Relaxed point defects in SSe3Mg4 (Pm-3m)

Each is one defect in a periodic cell, named by the atoms that it adds and removes. Nearby atoms may have rearranged, and its site needn't be the most stable one. Unless it was free, the lattice is the bulk crystal's, which may come from another functional.

One interstitial S atom (Mg32S9Se24, charge -2), loosely relaxed in r2SCAN+rVV10:
65
Lattice="10.7857 0 0 0 10.7857 0 0 0 10.7857" pbc="T T T"
Mg 2.938 0.037 0.039
S 5.431 0.007 0.009
Se 8.134 2.699 0.009
Mg 0.066 2.915 0.041
S 0.006 5.441 0.003
S 5.447 5.445 0
Mg 8.052 5.378 0.007
Mg 5.383 8.046 0.012
Se 7.974 7.969 0.003
Se 2.698 8.135 0.015
S 1.12 1.081 1.081
Mg 2.524 2.518 2.519
Se 8.133 0.008 2.698
Se 5.378 2.692 2.693
Mg 8.067 2.722 2.723
Se 2.703 5.387 2.697
Mg 5.389 5.385 2.711
Se 8.049 5.43 2.711
Se 5.439 8.05 2.716
Se 0.01 8.124 2.698
Mg 2.73 8.055 2.737
Mg 8.099 8.094 2.672
Mg 10.772 5.485 2.787
Mg 5.482 10.768 2.804
Mg 0.07 0.037 2.916
Se 10.598 2.986 2.985
Se 2.977 10.575 3.014
S 0.007 0.002 5.442
S 5.448 0 5.445
Mg 8.053 0.006 5.378
Se 2.702 2.696 5.387
Mg 5.388 2.712 5.386
Se 8.05 2.71 5.43
Mg 2.71 5.386 5.387
S 5.4 5.394 5.393
Mg 8.092 5.391 5.391
S 10.783 5.444 5.444
Se 2.714 8.042 5.443
Mg 0.01 8.053 5.381
Mg 5.396 8.084 5.397
Se 8.085 8.08 5.384
Mg 10.772 2.789 5.485
Mg 2.787 10.764 5.502
Mg 5.383 0.012 8.046
Se 7.973 0.003 7.968
Se 5.44 2.715 8.05
Se 2.714 5.443 8.043
Se 0.003 7.975 7.976
Mg 10.711 10.716 8.01
Se 2.698 0.014 8.135
Se 0.009 2.698 8.125
Mg 2.73 2.737 8.056
Mg 8.099 2.671 8.094
Mg 0.011 5.381 8.052
Mg 5.396 5.396 8.085
Se 8.086 5.384 8.081
Mg 2.675 8.097 8.099
Se 5.388 8.087 8.087
Mg 8.122 8.121 8.12
S 10.249 10.272 10.274
Se 2.979 3.014 10.576
Mg 10.712 8.009 10.715
Mg 7.987 10.72 10.719
Mg 5.484 2.805 10.768
Mg 2.784 5.503 10.764

One interstitial Se atom (Mg32S8Se25, charge -2), loosely relaxed in r2SCAN+rVV10:
65
Lattice="10.7857 0 0 0 10.7857 0 0 0 10.7857" pbc="T T T"
Mg 3.009 0.003 0.005
S 5.456 0.006 0.008
Se 8.13 2.702 0.008
Mg 0.038 3 0.01
S 5.447 5.445 0.001
Mg 8.037 5.382 0.008
Mg 5.387 8.035 0.012
Se 7.967 7.964 0.005
Se 2.701 8.13 0.014
Se 1.083 1.048 1.047
Mg 2.547 2.546 2.547
Se 8.131 0.007 2.702
Se 5.372 2.692 2.692
Mg 8.062 2.725 2.726
Se 2.704 5.378 2.698
Mg 5.39 5.387 2.714
Se 8.045 5.432 2.711
Mg 2.734 8.045 2.74
Se 5.443 8.049 2.716
Se 0.009 8.119 2.699
Mg 8.097 8.092 2.673
Mg 10.768 5.491 2.805
Mg 5.482 10.765 2.812
Mg 0.042 0.004 2.996
Se 10.582 3.005 3.004
Se 2.983 10.556 3.026
S 5.447 0 5.444
Mg 8.039 0.007 5.381
Se 2.703 2.697 5.378
Mg 5.389 2.713 5.387
Se 8.046 2.71 5.433
Mg 2.715 5.388 5.388
S 5.401 5.393 5.395
Mg 8.088 5.392 5.392
S 10.782 5.445 5.446
Mg 0.012 8.042 5.387
Se 2.716 8.039 5.444
Mg 5.398 8.083 5.397
Se 8.087 8.081 5.387
Mg 10.768 2.804 5.49
S 0.003 10.783 5.467
Mg 2.801 10.76 5.506
Mg 5.386 0.012 8.034
Se 7.966 0.004 7.963
Mg 2.734 2.739 8.047
Se 5.444 2.716 8.048
Mg 0.013 5.386 8.04
Se 2.716 5.445 8.04
Se 0.008 7.97 7.971
Mg 10.716 10.719 8.003
Se 2.702 0.013 8.131
Se 0.009 2.701 8.12
Mg 8.098 2.672 8.093
Mg 5.398 5.397 8.084
Se 8.087 5.386 8.082
Mg 2.677 8.094 8.094
Se 5.391 8.087 8.087
Mg 8.129 8.125 8.125
S 10.21 10.229 10.235
Se 2.987 3.029 10.556
Mg 10.716 8 10.719
Mg 7.982 10.726 10.726
Mg 5.483 2.813 10.765
S 0.003 5.469 10.784
Mg 2.802 5.506 10.76

One interstitial Mg atom (Mg33S8Se24, charge +2), loosely relaxed in r2SCAN+rVV10:
65
Lattice="10.7857 0 0 0 10.7857 0 0 0 10.7857" pbc="T T T"
S 5.568 0.041 0.043
Se 8.094 2.727 -0.001
S 5.353 5.353 0.005
Mg 7.976 5.436 0.002
S 0.045 5.566 0.049
Mg 5.439 7.976 -0.001
Se 2.728 8.09 -0.001
Se 8.068 8.065 0.002
Mg 1.133 1.125 1.127
Se 8.094 -0.001 2.727
Se 5.411 2.691 2.693
Mg 8.061 2.697 2.697
Se 10.777 2.665 2.664
Se 2.693 5.408 2.694
Mg 5.407 5.405 2.718
Se 8.101 5.376 2.693
Mg 10.782 5.438 2.726
Se 0.006 8.097 2.731
Mg 2.7 8.061 2.696
Se 5.376 8.098 2.69
Mg 8.065 8.062 2.686
Se 2.672 10.781 2.666
Mg 5.439 10.78 2.723
Mg 2.839 2.836 2.837
Mg 10.574 10.577 3.248
S 5.353 0.005 5.352
Mg 7.976 0.002 5.437
Se 2.693 2.694 5.408
Mg 5.406 2.719 5.406
Se 8.101 2.692 5.376
Mg 10.782 2.726 5.44
S 0.005 5.35 5.351
Mg 2.719 5.407 5.408
S 5.387 5.387 5.386
Mg 8.057 5.394 5.394
Mg 0.002 7.975 5.437
Se 2.693 8.102 5.376
Mg 5.394 8.058 5.392
Se 8.095 8.096 5.38
Mg 2.726 10.784 5.436
S 0.046 0.051 5.564
Mg 5.44 -0.001 7.976
Mg 0.002 5.436 7.978
Se 8.068 0.002 8.065
Se 0.005 2.731 8.1
Mg 2.699 2.696 8.061
Se 5.376 2.689 8.099
Mg 8.065 2.685 8.063
Se 2.693 5.376 8.103
Mg 5.393 5.391 8.059
Se 8.095 5.38 8.096
Se 0.001 8.063 8.064
Mg 2.687 8.061 8.062
Se 5.384 8.094 8.095
Mg 8.087 8.086 8.085
Se 2.729 10.784 8.091
Mg 10.774 10.774 8.098
Mg 10.573 3.247 10.582
Mg 3.252 10.568 10.569
S 10.609 10.599 10.598
Se 2.673 2.664 10.781
Mg 5.439 2.724 10.781
Mg 2.726 5.435 10.783
Mg 10.774 8.099 10.773
Mg 8.105 10.772 10.771

One interstitial Mg atom (Mg33S8Se24, charge +1, atomic moments summing to 0.3 μB), loosely relaxed in r2SCAN+rVV10:
65
Lattice="10.7857 0 0 0 10.7857 0 0 0 10.7857" pbc="T T T"
S 5.56 0.047 0.047
Mg 2.722 5.444 0.002
S 5.389 5.362 0.004
Mg 8.005 5.43 0.003
S 10.776 5.56 0.049
Se 2.714 8.035 0.008
Mg 5.435 7.955 0.012
Se 8.055 8.057 0.003
Mg 1.339 1.006 1.006
Se 0.034 2.595 2.596
Se 5.42 2.706 2.706
Mg 8.086 2.688 2.687
Mg 0 5.421 2.718
Se 2.691 5.417 2.723
Mg 5.411 5.405 2.716
Se 8.109 5.372 2.701
Mg 2.697 8.091 2.705
Se 5.386 8.088 2.698
Mg 8.07 8.065 2.688
Se 10.78 8.1 2.734
Mg 5.409 10.783 2.727
Se 8.077 10.782 2.735
Mg 2.832 2.824 2.823
Se 2.692 10.773 2.841
Mg 10.602 10.63 3.193
Mg 2.721 0.002 5.444
S 5.388 0.005 5.361
Mg 8.005 0.001 5.431
Mg 0 2.717 5.422
Se 2.691 2.721 5.416
Mg 5.41 2.716 5.405
Se 8.108 2.699 5.371
S 10.775 5.35 5.35
Mg 2.719 5.414 5.415
S 5.396 5.39 5.39
Mg 8.062 5.392 5.392
Mg 10.783 7.989 5.426
Se 2.688 8.085 5.39
Mg 5.388 8.066 5.395
Se 8.087 8.085 5.388
S 10.777 0.05 5.559
Se 2.715 0.008 8.036
Mg 5.436 0.011 7.955
Mg 10.783 5.425 7.989
Se 8.055 0.003 8.057
Mg 2.697 2.705 8.09
Se 5.386 2.697 8.088
Mg 8.07 2.687 8.066
Se 10.78 2.733 8.102
Se 2.688 5.39 8.085
Mg 5.388 5.394 8.066
Se 8.087 5.387 8.086
Mg 2.674 8.061 8.061
Se 5.376 8.101 8.102
Mg 8.081 8.091 8.091
Se 10.776 8.058 8.059
Mg 10.763 10.775 8.128
Mg 3.258 10.499 10.5
Mg 10.603 3.194 10.63
S 10.503 10.627 10.627
Mg 5.41 2.727 10.784
Se 8.078 2.733 10.782
Se 2.691 2.84 10.773
Mg 10.763 8.128 10.776
Mg 8.058 10.775 10.775

S in place of one Mg atom (Mg31S9Se24, charge -2), loosely relaxed in r2SCAN+rVV10:
64
Lattice="10.7857 0 0 0 10.7857 0 0 0 10.7857" pbc="T T T"
S 5.468 0.005 0.004
Mg 5.415 2.658 0.022
Se 8.172 2.662 0.004
S 5.477 5.391 0
Mg 2.838 5.47 0.018
Mg 0.136 2.849 0.073
Se 2.833 2.932 0.051
S 0.837 0.525 0.498
Mg 8.122 8.1 2.637
Mg 2.732 8.201 2.645
Mg 5.415 0.021 2.654
Se 8.176 0.005 2.662
Mg 2.76 2.69 2.694
Se 5.482 2.727 2.728
Mg 8.168 2.697 2.698
Mg 0.052 5.442 2.742
Mg 5.427 5.411 2.687
Se 8.127 5.4 2.697
Se 0.022 8.126 2.651
Se 5.438 8.098 2.693
Mg 0.15 0.083 2.831
Se 0.048 2.823 2.821
Se 2.743 5.445 2.75
Se 2.833 0.044 2.931
Mg 0.028 8.038 5.334
Se 8.106 8.062 5.347
Mg 8.067 10.772 5.346
Mg 0.051 2.74 5.437
Se 2.742 2.747 5.446
Mg 5.426 2.681 5.412
Se 8.127 2.697 5.399
S 0.012 5.391 5.388
Mg 2.761 5.409 5.413
S 5.444 5.391 5.393
Mg 8.099 5.378 5.378
Se 2.719 8.071 5.387
Mg 5.406 8.103 5.376
S 5.473 10.784 5.388
S 10.75 10.779 5.376
Mg 2.821 0.014 5.467
Mg 0.012 10.711 7.885
Mg 0.026 5.336 8.029
Se 10.782 7.957 7.957
Se 7.999 10.744 7.971
Se 2.684 10.778 8.041
Mg 8.12 2.636 8.098
Se 0.02 2.652 8.121
Se 5.436 2.691 8.099
Se 8.104 5.347 8.06
Se 2.717 5.383 8.075
Mg 5.405 5.374 8.099
Mg 2.685 8.125 8.128
Se 5.393 8.057 8.059
Mg 8.096 8.062 8.062
Mg 5.334 10.767 8.137
Mg 2.729 2.639 8.208
S 10.246 10.248 10.258
Mg 0.019 7.881 10.714
Se 8 7.973 10.743
Mg 7.891 10.748 10.748
Mg 8.07 5.349 10.771
S 10.748 5.377 10.779
Se 2.686 8.046 10.781
Mg 5.337 8.14 10.77

S in place of one Mg atom (Mg31S9Se24, charge -4), relaxed in r2SCAN+rVV10:
64
Lattice="10.7857 0 0 0 10.7857 0 0 0 10.7857" pbc="T T T"
Se 8.096 2.749 0.024
S 5.471 5.385 0.011
Mg 8.095 5.389 0.022
S 10.714 5.385 0.018
Se 8.089 8.032 0.023
S 5.688 0.009 0.148
Mg 0.035 2.651 0.058
Mg 5.372 2.676 0.058
Se 2.704 2.918 0.138
Se 2.695 7.819 0.121
Mg 0.036 8.11 0.058
Mg 5.354 8.123 0.057
S 10.472 10.783 0.173
Se 2.711 10.758 2.34
Mg 5.41 10.784 2.645
Mg 10.784 10.778 2.647
Mg 2.702 2.678 2.68
Se 5.439 2.742 2.728
Mg 8.097 2.665 2.723
Se 10.753 2.739 2.725
Mg 0.025 5.385 2.734
Mg 5.377 5.39 2.739
Se 8.092 5.391 2.744
Se 5.431 8.04 2.723
Se 10.752 8.032 2.728
Mg 2.697 8.076 2.687
Mg 8.092 8.111 2.727
Se 8.085 10.779 2.73
Se 2.703 5.397 2.754
Mg 2.746 10.748 4.735
S 10.688 10.773 5.142
S 5.496 10.776 5.164
Se 2.707 2.799 5.259
Se 2.705 7.999 5.322
Mg 0.057 2.572 5.433
Mg 5.352 2.584 5.436
Se 8.092 2.717 5.435
Mg 2.7 5.392 5.419
Mg 8.098 5.389 5.436
Se 8.089 8.062 5.443
Mg 0.045 8.192 5.438
Mg 5.356 8.188 5.443
Mg 8.101 10.782 5.391
S 5.444 5.4 5.462
S 10.745 5.397 5.453
Se 2.647 0.086 7.049
Se 5.391 2.609 8.134
Mg 8.094 2.597 8.131
Se 0.007 2.666 8.132
Se 2.714 5.229 8.064
Mg 0.078 5.392 8.129
Mg 5.332 5.397 8.13
Se 8.081 5.404 8.112
Se 0.068 8.117 8.138
Se 5.326 8.177 8.146
Mg 8.089 8.169 8.136
Se 8.222 10.768 8.053
Mg 2.681 2.327 8.366
Mg 2.673 8.689 8.446
Mg 0.494 0.024 8.606
Mg 4.769 0.034 8.635
S 2.651 10.771 9.899
Mg 2.7 5.37 10.769
Mg 8.083 10.784 10.756

S in place of one Mg atom (Mg31S9Se24, charge +1, atomic moments summing to 0.7 μB), loosely relaxed in r2SCAN+rVV10:
64
Lattice="10.7857 0 0 0 10.7857 0 0 0 10.7857" pbc="T T T"
S 0.001 0.003 0.012
S 5.385 0.007 0.011
S 0.001 5.394 0.008
S 5.389 5.393 0.009
Se 8.085 8.093 0.015
Se 8.081 2.7 0.053
Se 2.694 8.097 0.051
Se 8.083 0.034 2.695
Se 2.687 0.16 2.707
Se 0.138 2.69 2.68
S 2.696 2.7 2.694
Se 5.249 2.708 2.71
Mg 8.09 2.701 2.694
Se 2.704 5.237 2.682
Mg 5.409 5.412 2.694
Se 8.092 5.365 2.693
Mg 10.774 5.402 2.694
Se 0.026 8.086 2.693
Mg 2.693 8.094 2.694
Se 5.361 8.097 2.695
Mg 8.086 8.092 2.693
Mg 5.4 10.78 2.696
Mg 10.767 10.772 2.696
Se 8.093 2.699 5.334
Se 2.695 8.087 5.337
Mg 2.692 0.011 5.424
S 5.386 0.004 5.381
S 10.783 0.004 5.379
Mg 0.015 2.697 5.41
Mg 5.385 2.698 5.425
S 0.002 5.391 5.378
Mg 2.695 5.38 5.415
S 5.386 5.395 5.376
Mg 8.087 5.399 5.399
Mg 5.396 8.091 5.403
Se 8.088 8.092 5.372
Mg 10.781 8.09 5.4
Mg 8.086 10.784 5.402
Se 2.702 2.693 5.499
Mg 5.392 0 8.088
Se 8.086 0.005 8.088
Mg 2.693 2.7 8.087
Se 5.42 2.701 8.093
Mg 8.085 2.701 8.087
Se 10.751 2.698 8.082
Se 2.695 5.427 8.084
Mg 5.394 5.401 8.086
Se 8.088 5.396 8.086
Mg 10.781 5.4 8.088
Mg 2.692 8.093 8.087
Se 5.387 8.093 8.089
Mg 8.085 8.094 8.086
Se 10.783 8.092 8.085
Se 2.693 10.758 8.092
Mg 10.779 10.784 8.089
Se 2.687 2.705 10.676
Mg 2.694 0.018 10.762
Mg 8.088 0 10.775
Mg 0.004 2.698 10.751
Mg 5.374 2.699 10.764
Mg 2.697 5.387 10.751
Mg 8.088 5.401 10.772
Mg 5.393 8.091 10.774
Mg 10.778 8.091 10.77

S in place of one Mg atom (Mg31S9Se24, charge -1, atomic moments summing to 0.6 μB), relaxed in r2SCAN+rVV10:
64
Lattice="10.7857 0 0 0 10.7857 0 0 0 10.7857" pbc="T T T"
S 5.455 0.012 0.009
Mg 5.434 2.655 0.005
Mg 0.094 2.913 0.018
Se 2.847 2.913 0.023
S 5.483 5.405 0
S 10.752 5.376 0
Mg 2.846 5.471 0.006
Se 2.705 8.041 0.004
S 1.071 0.647 0.163
Mg 5.372 0.007 2.644
Se 0.038 2.715 2.742
Mg 2.757 2.685 2.681
Se 5.458 2.708 2.713
Mg 8.135 2.69 2.696
Se 2.727 5.419 2.733
Mg 5.422 5.401 2.694
Se 8.129 5.39 2.694
Se 0.023 8.094 2.697
Mg 2.734 8.15 2.658
Se 5.433 8.094 2.696
Mg 8.118 8.094 2.663
Se 8.149 10.783 2.689
Se 2.722 0.02 2.846
Mg 0.04 5.398 2.757
Mg 0.08 0.016 2.873
Mg 2.764 0.009 5.436
S 5.435 0.001 5.378
Mg 0.041 2.704 5.416
Se 2.73 2.731 5.413
Mg 5.421 2.68 5.399
Se 8.125 2.698 5.387
S 0.009 5.372 5.386
Mg 2.758 5.404 5.403
S 5.432 5.392 5.392
Mg 8.087 5.384 5.381
Mg 0.03 8.047 5.368
Se 2.72 8.077 5.394
Mg 5.408 8.104 5.382
Se 8.108 8.069 5.369
Mg 8.056 10.777 5.371
S 10.744 10.778 5.404
Mg 10.777 10.724 7.934
Se 2.668 0.007 8.029
Mg 0.027 5.353 8.019
Se 0.006 8.018 8.017
Se 8.056 10.77 8.028
Se 0.02 2.66 8.102
Se 5.438 2.694 8.083
Mg 8.116 2.668 8.08
Se 2.713 5.393 8.069
Mg 5.409 5.386 8.091
Se 8.115 5.365 8.069
Mg 2.708 8.133 8.131
Se 5.408 8.079 8.07
Mg 8.1 8.075 8.072
Mg 2.735 2.661 8.153
Mg 5.332 10.779 8.151
S 10.308 10.194 10.579
Mg 7.872 0.004 10.764
Se 8.174 2.666 10.782
Mg 8.07 5.371 10.773
Mg 0.091 7.816 10.77
Se 8.054 8.028 10.758
Mg 5.357 8.147 10.778

S in place of one Mg atom (Mg31S9Se24, charge -3, atomic moments summing to 0.7 μB), loosely relaxed in r2SCAN+rVV10:
64
Lattice="10.7857 0 0 0 10.7857 0 0 0 10.7857" pbc="T T T"
Mg 0.017 2.663 0.03
Mg 5.404 2.675 0.035
Se 8.1 2.75 0.016
Mg 2.701 5.196 0.041
S 5.456 5.336 0.003
S 10.742 5.348 0.02
Mg 8.103 5.389 0.026
Se 8.096 8.038 0.034
S 5.678 0.022 0.136
Mg 0.1 8.156 0.061
Mg 5.324 8.15 0.061
S 10.509 0.023 0.157
Se 2.718 7.646 0.233
Se 2.713 10.756 2.524
Mg 2.705 2.652 2.605
Mg 0.009 0.001 2.674
Mg 5.404 0.002 2.676
Se 5.42 2.737 2.714
Mg 8.102 2.674 2.699
Se 10.782 2.736 2.714
Mg 0.018 5.394 2.728
Mg 5.39 5.393 2.721
Se 8.094 5.395 2.742
Se 5.426 8.047 2.745
Se 10.77 8.047 2.744
Mg 2.703 8.081 2.743
Mg 8.099 8.115 2.723
Se 8.083 0.001 2.758
Se 2.708 5.349 2.767
Mg 2.796 10.781 4.992
S 5.44 0.005 5.221
S 10.728 -0.001 5.184
Se 2.713 2.85 5.255
Mg 8.114 0.015 5.415
Mg 0.041 2.593 5.419
Mg 5.38 2.621 5.416
Se 8.095 2.734 5.404
Mg 2.701 5.436 5.387
Mg 8.101 5.413 5.426
S 10.769 5.438 5.439
Se 2.708 8.094 5.429
Se 8.092 8.09 5.432
Mg 0.003 8.18 5.433
Mg 5.408 8.167 5.44
S 5.424 5.43 5.456
Se 2.55 0.41 7.355
Mg 2.687 2.832 8.04
Se 8.281 0.017 8.07
Se 5.417 2.639 8.106
Mg 8.093 2.66 8.11
Se 10.76 2.772 8.103
Se 2.72 5.448 8.069
Mg 5.399 5.41 8.142
Se 8.066 5.425 8.105
Mg 10.777 5.419 8.142
Se 0.01 8.092 8.137
Se 5.396 8.189 8.139
Mg 8.087 8.177 8.138
Mg 2.686 8.201 8.259
Mg 0.267 10.765 8.514
Mg 4.752 10.782 8.649
S 2.641 10.099 9.744
Se 2.709 2.689 10.727
Mg 8.096 0.007 10.78

Se in place of one Mg atom (Mg31S8Se25, charge -2), loosely relaxed in r2SCAN+rVV10:
64
Lattice="10.7857 0 0 0 10.7857 0 0 0 10.7857" pbc="T T T"
S 5.637 0.035 0.039
Mg 8.072 0.016 0.019
Mg 0.002 2.648 0.016
Mg 5.374 2.65 0.012
Se 8.082 2.756 0.013
Mg 2.677 5.204 0.037
S 5.42 5.343 0.006
S 10.749 5.348 0.007
Mg 8.079 5.395 0.018
Se 8.084 8.044 0.025
Mg 0.063 8.227 0.024
Mg 5.321 8.216 0.024
S 10.504 0.04 0.05
Se 2.695 7.705 0.386
Mg 2.693 2.647 2.645
Mg 0.002 0.01 2.652
Mg 5.376 0.009 2.653
Se 5.402 2.715 2.716
Mg 8.086 2.689 2.694
Se 10.77 2.716 2.719
Mg 5.381 5.399 2.674
Se 8.082 5.397 2.732
Mg 10.783 5.402 2.678
Se 5.423 8.079 2.74
Mg 8.085 8.11 2.713
Se 10.749 8.08 2.745
Se 2.69 10.769 2.652
Se 8.083 0.008 2.759
Se 2.689 5.338 2.762
Mg 2.693 8.128 2.841
Mg 2.671 0.024 5.179
S 5.425 0.004 5.335
S 10.75 0.004 5.344
Se 2.69 2.763 5.329
Mg 8.08 0.015 5.398
Mg 5.381 2.67 5.403
Se 8.084 2.729 5.4
Mg 10.785 2.674 5.407
Mg 2.69 5.385 5.381
S 5.388 5.422 5.423
Mg 8.083 5.405 5.409
S 10.781 5.422 5.425
Se 2.692 8.098 5.421
Mg 5.423 8.132 5.41
Se 8.083 8.084 5.419
Mg 10.745 8.133 5.416
Se 2.71 0.435 7.667
Se 8.088 0.023 8.047
Mg 2.702 7.972 7.986
Se 5.428 2.741 8.085
Mg 8.089 2.71 8.113
Se 10.749 2.74 8.088
Mg 2.695 2.863 8.14
Se 2.692 5.42 8.094
Mg 5.427 5.409 8.131
Se 8.084 5.418 8.088
Mg 10.743 5.412 8.134
Se 5.424 8.098 8.101
Mg 8.087 8.123 8.123
Se 10.747 8.097 8.101
Mg 5.321 0.02 8.223
Mg 0.089 0.013 8.252
Se 2.672 9.734 9.661
Se 2.69 2.67 10.769

Se in place of one Mg atom (Mg31S8Se25, charge -4), loosely relaxed in r2SCAN+rVV10:
64
Lattice="10.7857 0 0 0 10.7857 0 0 0 10.7857" pbc="T T T"
Se 8.095 2.75 0.025
S 5.472 5.384 0.016
Mg 8.089 5.389 0.024
S 10.708 5.383 0.015
Se 8.088 8.031 0.024
Mg 0.037 2.67 0.052
Mg 5.364 2.672 0.056
Se 2.701 2.945 0.15
Se 2.69 7.811 0.121
Mg 0.037 8.131 0.052
Mg 5.345 8.153 0.055
S 5.709 0.011 0.16
S 10.468 10.783 0.156
Se 2.706 10.757 2.368
Mg 10.776 10.778 2.644
Mg 2.703 2.681 2.69
Se 5.438 2.739 2.731
Mg 8.096 2.665 2.723
Se 10.753 2.735 2.726
Mg 0.024 5.385 2.737
Mg 5.376 5.389 2.739
Se 8.092 5.389 2.745
Se 5.428 8.041 2.724
Se 10.753 8.033 2.727
Mg 2.698 8.069 2.69
Mg 8.091 8.108 2.725
Mg 5.411 10.785 2.658
Se 8.092 10.777 2.739
Se 2.701 5.399 2.767
Mg 2.677 10.72 4.747
S 5.506 10.77 5.178
S 10.683 10.766 5.16
Se 2.703 2.804 5.27
Se 2.701 7.994 5.339
Mg 0.054 2.572 5.431
Mg 5.35 2.573 5.433
Se 8.094 2.717 5.435
Mg 2.7 5.389 5.422
Mg 8.092 5.386 5.435
Se 8.089 8.059 5.442
Mg 0.035 8.17 5.434
Mg 5.36 8.177 5.438
Mg 8.093 10.778 5.392
S 5.443 5.404 5.458
S 10.741 5.401 5.454
Se 2.683 0.092 7.047
Se 5.394 2.642 8.129
Mg 8.095 2.611 8.131
Se 0.005 2.653 8.126
Se 2.703 5.249 8.068
Mg 0.067 5.394 8.131
Mg 5.333 5.397 8.135
Se 8.088 5.402 8.111
Se 0.054 8.131 8.132
Se 5.34 8.145 8.141
Mg 8.09 8.16 8.135
Se 8.115 10.771 8.056
Mg 2.698 2.347 8.347
Mg 2.693 8.644 8.387
Mg 0.484 0.022 8.559
Mg 4.899 0.027 8.557
Se 2.699 10.781 9.956
Mg 2.702 5.379 10.78
Mg 8.088 10.784 10.771

Se in place of one Mg atom (Mg31S8Se25, charge +1, atomic moments summing to 0.7 μB), loosely relaxed in r2SCAN+rVV10:
64
Lattice="10.7857 0 0 0 10.7857 0 0 0 10.7857" pbc="T T T"
S 5.379 0.014 0.02
S 10.781 0.002 0.01
Se 8.086 2.699 0.043
S 5.388 5.397 0.009
S 10.782 5.394 0
Se 2.696 8.095 0.044
Se 8.087 8.093 0.013
Se 8.087 0.024 2.694
Se 2.694 0.081 2.704
Se 0.077 2.696 2.686
Se 2.689 2.695 2.693
Se 5.309 2.701 2.704
Mg 8.085 2.699 2.694
Se 2.7 5.317 2.686
Mg 5.417 5.42 2.704
Se 8.092 5.373 2.693
Mg 10.764 5.416 2.689
Se 0.019 8.089 2.693
Mg 2.695 8.087 2.694
Se 5.367 8.094 2.695
Mg 8.086 8.091 2.692
Mg 5.414 10.765 2.697
Mg 10.76 10.765 2.696
Se 8.091 2.699 5.344
Se 2.695 8.09 5.344
S -0.001 0.001 5.374
Mg 2.689 0.005 5.431
S 5.391 0.002 5.389
Mg 0.007 2.692 5.424
Mg 5.388 2.695 5.432
S 0.008 5.385 5.37
Mg 2.701 5.387 5.425
S 5.391 5.393 5.373
Mg 8.09 5.398 5.4
Mg 5.397 8.095 5.403
Se 8.089 8.091 5.372
Mg 10.781 8.086 5.4
Mg 8.083 10.782 5.403
Se 2.699 2.695 5.546
Mg 5.391 0.004 8.096
Se 8.087 0.004 8.088
Mg 2.694 2.699 8.086
Se 5.431 2.701 8.09
Mg 8.085 2.7 8.087
Se 10.741 2.698 8.086
Se 2.697 5.438 8.087
Mg 5.395 5.399 8.092
Se 8.089 5.395 8.085
Mg 10.783 5.398 8.081
Mg 2.693 8.092 8.087
Se 5.389 8.093 8.089
Mg 8.087 8.092 8.086
Se 10.783 8.092 8.085
Se 2.693 10.747 8.09
Mg 10.778 10.784 8.09
Se 2.692 2.703 10.626
Mg 0.002 2.709 10.746
Mg 5.383 2.709 10.75
Mg 2.696 5.393 10.746
Mg 2.679 0.012 10.751
Mg 8.079 0.001 10.774
Mg 8.084 5.403 10.771
Mg 5.394 8.099 10.776
Mg 10.778 8.094 10.77

Se in place of one Mg atom (Mg31S8Se25, charge -1, atomic moments summing to 0.7 μB), loosely relaxed in r2SCAN+rVV10:
64
Lattice="10.7857 0 0 0 10.7857 0 0 0 10.7857" pbc="T T T"
Mg 5.373 2.618 0.007
Se 8.103 2.711 0
Mg 2.694 5.22 0.04
S 5.423 5.365 0.01
Mg 8.081 5.369 0.019
S 10.751 5.369 0.002
Se 8.083 8.04 0.021
Mg 10.77 8.057 0.048
Mg 5.394 8.116 0.066
Se 2.706 7.753 0.408
Mg 5.372 0.006 2.618
Mg 0.031 10.783 2.633
Mg 2.704 2.652 2.653
Se 5.413 2.705 2.706
Mg 8.095 2.688 2.689
Se 10.777 2.697 2.698
Mg 0.003 5.388 2.696
Mg 5.387 5.396 2.69
Se 8.089 5.391 2.726
Mg 8.088 8.097 2.729
Se 2.697 10.774 2.688
Se 8.103 10.784 2.711
Se 2.696 5.35 2.765
Se 5.427 8.089 2.762
Se 10.756 8.08 2.753
Mg 2.703 8.137 2.88
Mg 2.691 0.033 5.215
Se 2.696 2.762 5.35
S 5.422 0.01 5.363
Mg 8.08 0.018 5.367
S 10.751 0.002 5.368
Mg 0.003 2.696 5.39
Mg 5.388 2.688 5.397
Se 8.089 2.726 5.392
Mg 2.695 5.398 5.398
S 5.387 5.423 5.424
Mg 8.078 5.403 5.404
S 10.779 5.414 5.414
Se 2.686 8.113 5.449
Mg 5.41 8.121 5.431
Se 8.076 8.092 5.435
Mg 10.746 8.104 5.422
Se 2.709 0.426 7.747
Se 8.083 0.021 8.039
Mg 2.648 8.024 8.035
Mg 10.767 0.047 8.059
Mg 5.399 0.066 8.117
Mg 8.089 2.73 8.099
Se 5.429 2.762 8.09
Se 10.755 2.752 8.082
Mg 2.704 2.89 8.144
Se 2.686 5.447 8.111
Mg 5.411 5.432 8.121
Se 8.077 5.436 8.092
Mg 10.745 5.422 8.105
Se 5.345 8.143 8.141
Mg 8.063 8.125 8.126
Se 10.757 8.114 8.114
Se 2.574 9.825 9.798
Mg 0.031 2.634 10.784
Se 2.698 2.692 10.775
S 5.586 10.767 10.766
Mg 8.074 10.769 10.769
S 10.608 10.751 10.75
